Relaxed structures from a DFT study of Cd on Ru's site at the intrinsic stacking fault on (111) in Ru (Fm-3m)

They can include metastable forms, forms that only their symmetry keeps from distorting, and reference structures, such as a clean host or a free molecule. Many lattices were held, and may come from another functional. Learned potentials proposed many of the starting structures, and made any amorphous part.

A periodic cell with the fault and a point defect at one site (1 Cd and 131 Ru atoms), relaxed in r2SCAN:
132
Lattice="8.0307 -4.6366 0 0 9.2731 0 0 0 23.9451" pbc="T T T"
Ru 6.691 -2.318 0.046
Ru 0.001 0.001 0.044
Ru 2.676 0.001 0.044
Ru 5.355 0 0.041
Ru 8.03 0.001 0.041
Ru 1.338 2.317 0.044
Ru 4.016 2.319 0.046
Ru 6.692 2.317 0.041
Ru 2.678 4.637 0.041
Ru 5.353 4.637 0.041
Ru 1.338 6.954 0.046
Ru 4.016 6.954 0.041
Ru 5.357 -3.091 2.223
Ru 1.338 -0.773 2.22
Ru 4.015 -0.772 2.225
Ru 6.694 -0.776 2.223
Ru 0 1.546 2.22
Ru 2.677 1.546 2.22
Ru 5.35 1.546 2.223
Ru 1.338 3.863 2.225
Ru 4.014 3.86 2.223
Ru 6.693 3.864 2.225
Ru 0.002 6.185 2.223
Ru 2.675 6.185 2.223
Ru 5.341 -1.538 4.399
Ru 8.028 -1.542 4.403
Ru 1.338 0.773 4.412
Ru 4.02 0.773 4.403
Ru 6.692 0.773 4.427
Ru 2.679 3.095 4.403
Ru 5.367 3.099 4.399
Ru 8.029 3.087 4.403
Ru 1.338 5.394 4.399
Ru 4.015 5.409 4.427
Ru 6.688 5.41 4.403
Ru 2.679 7.724 4.403
Ru 6.691 -2.318 6.597
Ru 0.006 0.004 6.583
Ru 2.671 0.004 6.583
Ru 5.36 0.002 6.577
Ru 8.026 0.005 6.577
Ru 1.338 2.311 6.583
Ru 4.017 2.319 6.597
Ru 6.691 2.312 6.577
Ru 2.682 4.641 6.577
Ru 5.347 4.638 6.577
Ru 4.017 6.948 6.577
Ru 1.338 6.953 6.597
Ru 7.959 -3.05 8.693
Ru 2.749 1.587 8.693
Ru 1.338 8.418 8.693
Ru 5.361 -3.077 8.79
Ru 4.005 -0.766 8.815
Ru 6.684 -0.786 8.79
Ru 5.347 1.559 8.79
Ru 1.338 3.851 8.815
Ru 4.024 3.851 8.79
Ru 6.703 3.87 8.815
Ru 0.016 6.181 8.79
Ru 2.661 6.181 8.79
Cd 1.338 0.773 10.887
Ru 5.355 -1.546 10.969
Ru 8.01 -1.506 10.966
Ru 4.06 0.771 10.966
Ru 6.692 0.773 10.966
Ru 2.698 3.13 10.966
Ru 5.353 3.09 10.969
Ru 8.007 3.053 10.966
Ru 1.338 5.41 10.969
Ru 4.015 5.409 10.966
Ru 6.648 5.408 10.966
Ru 2.7 7.69 10.966
Ru 5.349 -3.088 13.084
Ru 8.018 -3.084 13.143
Ru 4.011 -0.77 13.076
Ru 6.687 -0.77 13.084
Ru 5.359 1.548 13.084
Ru 2.689 1.553 13.143
Ru 1.338 3.859 13.076
Ru 4.02 3.867 13.084
Ru 6.697 3.866 13.076
Ru 0 6.176 13.084
Ru 2.677 6.176 13.084
Ru 1.338 8.486 13.143
Ru 5.358 -1.548 15.238
Ru 1.338 0.773 15.23
Ru 6.692 0.773 15.248
Ru 5.35 3.089 15.238
Ru 1.338 5.414 15.238
Ru 4.015 5.409 15.248
Ru 6.683 -3.848 15.254
Ru 8.013 -1.546 15.254
Ru 4.024 0.788 15.254
Ru 2.695 3.091 15.254
Ru 0.009 7.712 15.254
Ru 2.668 7.712 15.254
Ru 6.697 -2.321 17.446
Ru 4.011 2.316 17.446
Ru 1.338 6.96 17.446
Ru 4.015 -2.315 17.453
Ru 2.686 -0.005 17.457
Ru 5.351 -0.001 17.453
Ru 1.338 2.328 17.457
Ru 6.692 2.321 17.453
Ru 0.002 4.635 17.453
Ru 2.674 4.635 17.453
Ru 5.356 4.635 17.453
Ru 8.022 4.631 17.457
Ru 1.338 -0.77 19.622
Ru 4.016 -0.773 19.62
Ru 6.693 -0.771 19.623
Ru 0.002 1.544 19.622
Ru 2.675 1.544 19.622
Ru 5.355 1.545 19.623
Ru 8.03 1.545 19.623
Ru 1.338 3.864 19.62
Ru 4.015 3.865 19.623
Ru 6.692 3.864 19.62
Ru 2.678 6.182 19.623
Ru 5.353 6.181 19.623
Ru 6.693 -3.863 21.806
Ru 2.676 -1.546 21.806
Ru 5.354 -1.546 21.81
Ru 1.338 0.773 21.802
Ru 4.015 0.773 21.806
Ru 6.692 0.773 21.806
Ru 0 3.091 21.806
Ru 2.677 3.091 21.806
Ru 5.354 3.091 21.81
Ru 1.338 5.409 21.81
Ru 4.015 5.409 21.806
Ru 0.001 7.728 21.806

A periodic cell with the fault and a point defect at one site (1 Cd and 131 Ru atoms), relaxed in r2SCAN:
132
Lattice="8.0307 -4.6366 0 0 9.2731 0 0 0 23.9451" pbc="T T T"
Ru 4.014 -2.317 0.038
Ru 6.694 -2.317 0.038
Ru 0.001 0.001 0.04
Ru 2.677 0 0.038
Ru 5.353 0.001 0.04
Ru 1.338 2.318 0.038
Ru 4.015 2.318 0.038
Ru 6.69 2.319 0.038
Ru 0 4.634 0.038
Ru 2.677 4.635 0.04
Ru 5.354 4.634 0.038
Ru 1.34 6.956 0.038
Ru 5.354 -3.091 2.24
Ru 8.028 -3.092 2.214
Ru 4.017 -0.775 2.214
Ru 6.683 -0.767 2.213
Ru 2.677 1.546 2.219
Ru 5.357 1.545 2.214
Ru 1.338 3.867 2.214
Ru 4.016 3.867 2.214
Ru 6.702 3.869 2.213
Ru 0 6.182 2.24
Ru 2.677 6.171 2.213
Ru 1.336 8.498 2.214
Ru 6.686 -3.859 4.403
Ru 5.353 -1.553 4.403
Ru 8.025 -1.542 4.424
Ru 1.342 0.775 4.406
Ru 4.012 0.775 4.406
Ru 6.699 0.777 4.403
Ru 2.677 3.087 4.406
Ru 5.36 3.094 4.424
Ru 1.332 5.413 4.403
Ru 4.022 5.413 4.403
Ru 0.001 7.72 4.403
Ru 2.677 7.721 4.424
Ru 2.677 -0.059 6.503
Ru 1.288 2.348 6.503
Ru 4.066 2.348 6.503
Ru 6.704 -2.309 6.586
Ru 0.023 0.013 6.618
Ru 5.331 0.013 6.618
Ru 8.028 -0.015 6.586
Ru 6.681 2.328 6.586
Ru 2.677 4.61 6.618
Ru 5.356 4.622 6.586
Ru 1.352 6.96 6.586
Ru 4.001 6.96 6.586
Cd 2.677 1.546 8.742
Ru 5.354 -3.091 8.812
Ru 7.943 -3.103 8.796
Ru 4.07 -0.843 8.796
Ru 6.691 -0.772 8.804
Ru 5.442 1.534 8.796
Ru 1.304 3.946 8.796
Ru 4.049 3.946 8.796
Ru 6.694 3.865 8.804
Ru 0 6.182 8.812
Ru 2.677 6.18 8.804
Ru 1.284 8.43 8.796
Ru 2.677 -1.532 10.964
Ru 5.355 -1.547 10.977
Ru 1.327 0.766 11.025
Ru 4.027 0.766 11.025
Ru 6.694 0.772 10.977
Ru 0.012 3.084 10.964
Ru 2.677 3.105 11.025
Ru 5.342 3.084 10.964
Ru 8.029 3.09 10.977
Ru 1.338 5.411 10.977
Ru 4.015 5.411 10.977
Ru 6.691 5.408 10.977
Ru 5.354 -3.091 13.083
Ru 8.024 -3.091 13.09
Ru 4.019 -0.778 13.09
Ru 6.697 -0.775 13.072
Ru 2.677 1.546 13.096
Ru 5.36 1.545 13.09
Ru 1.335 3.87 13.09
Ru 4.019 3.87 13.09
Ru 6.688 3.861 13.072
Ru 0 6.182 13.083
Ru 2.677 6.187 13.072
Ru 1.335 8.495 13.09
Ru 2.677 -1.54 15.229
Ru 5.355 -1.543 15.247
Ru 1.332 0.769 15.242
Ru 4.022 0.769 15.242
Ru 6.691 0.77 15.247
Ru 0.005 3.088 15.229
Ru 2.677 3.098 15.242
Ru 5.349 3.088 15.229
Ru 8.029 3.094 15.247
Ru 1.342 5.409 15.247
Ru 4.012 5.409 15.247
Ru 6.694 5.406 15.247
Ru 4.018 -2.318 17.448
Ru 6.692 -2.321 17.448
Ru 2.677 0.003 17.449
Ru 5.357 -0.002 17.448
Ru 1.341 2.317 17.449
Ru 4.013 2.317 17.449
Ru 6.693 2.316 17.448
Ru 0.002 4.638 17.448
Ru 2.677 4.641 17.448
Ru 5.352 4.638 17.448
Ru 8.027 4.635 17.448
Ru 1.336 6.956 17.448
Ru 5.354 -3.091 19.61
Ru 1.34 -0.773 19.616
Ru 4.014 -0.773 19.616
Ru 6.694 -0.773 19.618
Ru 0.001 1.547 19.616
Ru 2.677 1.546 19.612
Ru 5.353 1.547 19.616
Ru 1.338 3.863 19.616
Ru 4.016 3.863 19.616
Ru 6.691 3.863 19.618
Ru 0 6.182 19.61
Ru 2.677 6.184 19.618
Ru 6.692 -3.863 21.801
Ru 5.353 -1.546 21.801
Ru 8.029 -1.545 21.806
Ru 1.338 0.772 21.804
Ru 4.016 0.772 21.804
Ru 6.693 0.773 21.801
Ru 2.677 3.092 21.804
Ru 5.355 3.092 21.806
Ru 1.338 5.409 21.801
Ru 4.016 5.409 21.801
Ru 0 7.727 21.801
Ru 2.677 7.726 21.806

A periodic cell with the fault and a point defect at one site (1 Cd and 131 Ru atoms), relaxed in r2SCAN:
132
Lattice="8.0307 -4.6366 0 0 9.2731 0 0 0 23.9451" pbc="T T T"
Ru 4.005 -2.312 0.029
Ru 6.692 -2.315 0.03
Ru 0 0 0.033
Ru 2.68 -0.002 0.03
Ru 1.338 2.322 0.03
Ru 4.026 2.324 0.029
Ru 6.689 2.317 0.03
Ru 0 4.625 0.029
Ru 5.351 4.635 0.03
Ru 1.341 6.953 0.03
Ru 5.354 0 0.052
Ru 2.677 4.637 0.052
Ru 5.354 -3.091 2.236
Ru 1.333 -0.77 2.22
Ru 4.024 -0.77 2.213
Ru 6.686 -0.766 2.213
Ru 0 1.539 2.22
Ru 2.677 1.545 2.236
Ru 5.352 1.537 2.213
Ru 1.345 3.87 2.213
Ru 4.006 3.866 2.213
Ru 6.698 3.867 2.22
Ru 0 6.182 2.236
Ru 2.679 6.173 2.213
Ru 6.643 -3.835 4.333
Ru 1.388 0.801 4.333
Ru 0 7.67 4.333
Ru 5.35 -1.559 4.41
Ru 2.654 -1.532 4.441
Ru 4.005 0.783 4.41
Ru 6.706 0.776 4.41
Ru 0 3.065 4.441
Ru 2.681 3.077 4.41
Ru 5.376 3.104 4.441
Ru 1.325 5.413 4.41
Ru 4.025 5.419 4.41
Ru 4.015 -2.318 6.591
Ru 6.647 -2.242 6.597
Cd 0 0 6.604
Ru 2.766 0.001 6.597
Ru 5.354 0 6.586
Ru 6.649 2.241 6.597
Ru 4.016 2.318 6.591
Ru 1.384 2.395 6.597
Ru 0 4.636 6.591
Ru 2.677 4.637 6.586
Ru 5.265 4.638 6.597
Ru 1.382 6.877 6.597
Ru 5.375 -3.103 8.791
Ru 3.997 -0.78 8.811
Ru 6.708 -0.784 8.811
Ru 2.656 1.533 8.791
Ru 5.356 1.565 8.811
Ru 1.323 3.852 8.811
Ru 4.033 3.856 8.811
Ru 0 6.206 8.791
Ru 2.675 6.201 8.811
Ru 1.389 -0.802 8.877
Ru 0 1.604 8.877
Ru 6.641 3.834 8.877
Ru 6.689 -3.862 10.976
Ru 2.683 -1.549 10.966
Ru 5.353 -1.546 10.974
Ru 1.342 0.775 10.976
Ru 4.015 0.774 10.974
Ru 6.693 0.772 10.974
Ru 0 3.098 10.966
Ru 2.678 3.09 10.974
Ru 5.348 3.087 10.966
Ru 1.337 5.409 10.974
Ru 4.015 5.41 10.974
Ru 0 7.723 10.976
Ru 5.354 -3.091 13.074
Ru 1.339 -0.773 13.082
Ru 4.016 -0.772 13.08
Ru 6.692 -0.773 13.08
Ru 0 1.546 13.082
Ru 2.677 1.545 13.074
Ru 5.354 1.545 13.08
Ru 1.339 3.864 13.08
Ru 4.015 3.865 13.08
Ru 6.692 3.864 13.082
Ru 0 6.182 13.074
Ru 2.676 6.181 13.08
Ru 6.696 -3.866 15.243
Ru 2.678 -1.546 15.233
Ru 5.35 -1.541 15.242
Ru 1.335 0.771 15.243
Ru 4.022 0.774 15.242
Ru 6.69 0.767 15.242
Ru 0 3.092 15.233
Ru 2.681 3.096 15.242
Ru 5.353 3.091 15.233
Ru 1.341 5.403 15.242
Ru 4.009 5.41 15.242
Ru 0 7.732 15.243
Ru 4.018 -2.32 17.441
Ru 6.691 -2.32 17.442
Ru 0 0 17.44
Ru 2.676 0.002 17.442
Ru 5.354 0 17.44
Ru 1.339 2.317 17.442
Ru 4.013 2.317 17.441
Ru 6.694 2.318 17.442
Ru 0 4.639 17.441
Ru 2.677 4.637 17.44
Ru 5.355 4.638 17.442
Ru 1.337 6.955 17.442
Ru 5.352 -3.09 19.612
Ru 1.339 -0.773 19.612
Ru 4.016 -0.772 19.612
Ru 6.691 -0.772 19.612
Ru 0 1.546 19.612
Ru 2.679 1.547 19.612
Ru 5.354 1.544 19.612
Ru 1.34 3.864 19.612
Ru 4.014 3.865 19.612
Ru 6.692 3.863 19.612
Ru 0 6.18 19.612
Ru 2.677 6.181 19.612
Ru 6.693 -3.864 21.798
Ru 2.677 -1.546 21.803
Ru 5.355 -1.548 21.798
Ru 1.338 0.773 21.798
Ru 4.013 0.773 21.798
Ru 6.694 0.775 21.798
Ru 0 3.092 21.803
Ru 2.676 3.088 21.798
Ru 5.353 3.091 21.803
Ru 1.337 5.411 21.798
Ru 4.018 5.41 21.798
Ru 0 7.728 21.798

A periodic cell with the fault and a point defect at one site (1 Cd and 131 Ru atoms), relaxed in r2SCAN:
132
Lattice="8.0307 -4.6366 0 0 9.2731 0 0 0 23.9451" pbc="T T T"
Ru 6.702 -2.311 0.034
Ru 8.029 -0.012 0.034
Ru 6.683 2.326 0.034
Ru 5.356 4.625 0.034
Ru 1.35 6.959 0.034
Ru 4.004 6.959 0.034
Ru 0.023 0.013 0.062
Ru 5.33 0.013 0.062
Ru 2.677 4.61 0.062
Ru 5.354 -3.091 2.23
Ru 7.941 -3.091 2.229
Ru 4.06 -0.85 2.229
Ru 6.693 -0.773 2.229
Cd 2.677 1.546 2.23
Ru 5.443 1.545 2.229
Ru 1.294 3.941 2.229
Ru 4.06 3.941 2.229
Ru 6.692 3.863 2.229
Ru 0 6.182 2.23
Ru 2.677 6.183 2.229
Ru 1.294 8.423 2.229
Ru 6.703 -3.871 4.431
Ru 2.677 -1.519 4.403
Ru 5.355 -1.533 4.431
Ru 6.682 0.766 4.431
Ru 0.023 3.078 4.403
Ru 5.331 3.078 4.403
Ru 1.35 5.404 4.431
Ru 4.004 5.404 4.431
Ru -0.001 7.74 4.431
Ru 1.288 0.744 4.502
Ru 4.066 0.744 4.502
Ru 2.677 3.149 4.502
Ru 6.687 -2.318 6.607
Ru 2.677 0.003 6.602
Ru 5.356 -0.001 6.589
Ru 8.028 0.005 6.607
Ru 1.341 2.317 6.602
Ru 4.012 2.317 6.602
Ru 6.698 2.318 6.607
Ru 2.677 4.639 6.589
Ru 5.356 4.641 6.607
Ru 8.028 4.635 6.589
Ru 1.336 6.95 6.607
Ru 4.018 6.95 6.607
Ru 5.354 -3.091 8.792
Ru 8.029 -3.09 8.815
Ru 4.015 -0.775 8.815
Ru 6.702 -0.778 8.816
Ru 2.677 1.546 8.811
Ru 5.356 1.547 8.815
Ru 1.336 3.865 8.815
Ru 4.018 3.865 8.815
Ru 6.683 3.858 8.816
Ru 0 6.182 8.792
Ru 2.677 6.193 8.816
Ru 1.338 8.498 8.815
Ru 5.355 -1.546 10.969
Ru 8.03 -1.545 10.967
Ru 1.339 0.773 10.968
Ru 4.015 0.773 10.968
Ru 6.693 0.772 10.969
Ru 2.677 3.091 10.968
Ru 5.355 3.092 10.967
Ru 8.03 3.09 10.969
Ru 1.338 5.41 10.969
Ru 4.015 5.41 10.969
Ru 6.691 5.409 10.969
Ru 2.677 7.727 10.967
Ru 5.354 -3.091 13.07
Ru 1.338 -0.772 13.072
Ru 4.015 -0.772 13.072
Ru 6.692 -0.773 13.073
Ru 0.001 1.545 13.072
Ru 2.677 1.546 13.072
Ru 5.353 1.545 13.072
Ru 1.339 3.863 13.072
Ru 4.015 3.863 13.072
Ru 6.693 3.864 13.073
Ru 0 6.182 13.07
Ru 2.677 6.182 13.073
Ru 6.692 -3.862 15.232
Ru 5.353 -1.547 15.232
Ru 8.028 -1.544 15.233
Ru 1.338 0.772 15.233
Ru 4.016 0.772 15.233
Ru 6.693 0.774 15.232
Ru 2.677 3.092 15.233
Ru 5.356 3.092 15.233
Ru 1.337 5.409 15.232
Ru 4.017 5.409 15.232
Ru 0.001 7.727 15.232
Ru 2.677 7.725 15.233
Ru 4.014 -2.318 17.434
Ru 6.693 -2.318 17.434
Ru 0 0 17.437
Ru 2.677 0.001 17.435
Ru 5.354 0 17.437
Ru 1.339 2.318 17.435
Ru 4.014 2.318 17.435
Ru 6.691 2.319 17.434
Ru 0 4.635 17.434
Ru 2.677 4.637 17.437
Ru 5.354 4.635 17.434
Ru 1.34 6.955 17.434
Ru 5.354 -3.091 19.623
Ru 8.028 -3.091 19.6
Ru 4.017 -0.775 19.6
Ru 6.683 -0.767 19.598
Ru 2.677 1.546 19.604
Ru 5.357 1.545 19.6
Ru 1.337 3.866 19.6
Ru 4.017 3.866 19.6
Ru 6.702 3.869 19.598
Ru 0 6.182 19.623
Ru 2.677 6.171 19.598
Ru 1.337 8.498 19.6
Ru 5.356 -1.553 21.788
Ru 2.677 -1.546 21.81
Ru 1.343 0.775 21.796
Ru 4.011 0.775 21.796
Ru 6.7 0.775 21.788
Ru -0.001 3.091 21.81
Ru 2.677 3.086 21.796
Ru 5.355 3.091 21.81
Ru 8.029 3.083 21.788
Ru 1.333 5.415 21.788
Ru 4.021 5.415 21.788
Ru 6.685 5.411 21.788
Ru 2.677 -0.059 23.904
Ru 1.288 2.348 23.904
Ru 4.066 2.348 23.904

A periodic cell with the fault and a point defect at one site (1 Cd and 131 Ru atoms), relaxed in r2SCAN:
132
Lattice="8.0307 -4.6366 0 0 9.2731 0 0 0 23.9451" pbc="T T T"
Ru 4.015 -2.318 0.044
Ru 6.648 -2.242 0.044
Cd 0 0 0.044
Ru 2.765 0 0.044
Ru 5.354 0 0.044
Ru 6.648 2.242 0.044
Ru 4.015 2.318 0.044
Ru 1.382 2.394 0.044
Ru 0 4.637 0.044
Ru 2.677 4.637 0.044
Ru 5.266 4.637 0.044
Ru 1.382 6.879 0.044
Ru 5.377 -3.104 2.212
Ru 4.003 -0.782 2.24
Ru 6.706 -0.779 2.24
Ru 2.654 1.532 2.212
Ru 5.352 1.561 2.24
Ru 1.324 3.858 2.24
Ru 4.028 3.855 2.24
Ru 0 6.208 2.212
Ru 2.679 6.197 2.24
Ru 1.391 -0.803 2.312
Ru 0 1.607 2.312
Ru 6.639 3.833 2.312
Ru 6.699 -3.867 4.429
Ru 2.676 -1.545 4.416
Ru 5.352 -1.537 4.435
Ru 1.332 0.769 4.429
Ru 4.024 0.77 4.435
Ru 6.686 0.767 4.435
Ru 0 3.09 4.416
Ru 2.679 3.1 4.435
Ru 5.355 3.092 4.416
Ru 1.345 5.404 4.435
Ru 4.007 5.407 4.435
Ru 0 7.735 4.429
Ru 4.024 -2.323 6.608
Ru 6.69 -2.316 6.608
Ru 0 0 6.602
Ru 2.68 0.001 6.608
Ru 5.354 0 6.584
Ru 1.341 2.321 6.608
Ru 4.007 2.313 6.608
Ru 6.691 2.315 6.608
Ru 0 4.646 6.608
Ru 2.677 4.637 6.584
Ru 5.35 4.637 6.608
Ru 1.339 6.952 6.608
Ru 5.355 -3.092 8.804
Ru 1.339 -0.773 8.806
Ru 4.012 -0.774 8.806
Ru 6.695 -0.775 8.806
Ru 0 1.546 8.806
Ru 2.675 1.545 8.804
Ru 5.354 1.549 8.806
Ru 1.336 3.862 8.806
Ru 4.018 3.863 8.806
Ru 6.692 3.864 8.806
Ru 0 6.184 8.804
Ru 2.676 6.185 8.806
Ru 6.692 -3.864 10.965
Ru 2.677 -1.546 10.962
Ru 5.355 -1.545 10.966
Ru 1.339 0.773 10.965
Ru 4.015 0.772 10.966
Ru 6.692 0.773 10.966
Ru 0 3.091 10.962
Ru 2.676 3.091 10.966
Ru 5.353 3.091 10.962
Ru 1.339 5.41 10.966
Ru 4.016 5.409 10.966
Ru 0 7.727 10.965
Ru 5.353 -3.091 13.072
Ru 1.339 -0.773 13.069
Ru 4.015 -0.772 13.068
Ru 6.692 -0.773 13.068
Ru 0 1.546 13.069
Ru 2.677 1.546 13.072
Ru 5.355 1.545 13.068
Ru 1.339 3.863 13.068
Ru 4.016 3.865 13.068
Ru 6.692 3.864 13.069
Ru 0 6.182 13.072
Ru 2.676 6.182 13.068
Ru 6.692 -3.864 15.228
Ru 2.675 -1.545 15.23
Ru 5.354 -1.549 15.227
Ru 1.339 0.773 15.228
Ru 4.012 0.774 15.227
Ru 6.695 0.775 15.227
Ru 0 3.089 15.23
Ru 2.676 3.088 15.227
Ru 5.355 3.092 15.23
Ru 1.336 5.411 15.227
Ru 4.018 5.41 15.227
Ru 0 7.727 15.228
Ru 4.007 -2.313 17.425
Ru 6.691 -2.315 17.426
Ru 0 0 17.432
Ru 2.68 -0.001 17.426
Ru 5.354 0 17.45
Ru 1.339 2.322 17.426
Ru 4.024 2.323 17.425
Ru 6.69 2.316 17.426
Ru 0 4.627 17.425
Ru 2.677 4.637 17.45
Ru 5.35 4.636 17.426
Ru 1.341 6.952 17.426
Ru 5.355 -3.092 19.617
Ru 1.332 -0.769 19.605
Ru 4.024 -0.77 19.599
Ru 6.686 -0.767 19.599
Ru 0 1.538 19.605
Ru 2.676 1.545 19.617
Ru 5.352 1.537 19.599
Ru 1.345 3.87 19.599
Ru 4.007 3.867 19.599
Ru 6.699 3.867 19.605
Ru 0 6.183 19.617
Ru 2.679 6.174 19.599
Ru 6.639 -3.833 21.722
Ru 1.391 0.803 21.722
Ru 0 7.666 21.722
Ru 5.352 -1.561 21.794
Ru 2.654 -1.532 21.822
Ru 4.003 0.782 21.794
Ru 6.706 0.779 21.794
Ru 0 3.065 21.822
Ru 2.679 3.076 21.794
Ru 5.377 3.104 21.822
Ru 1.324 5.415 21.794
Ru 4.028 5.419 21.794
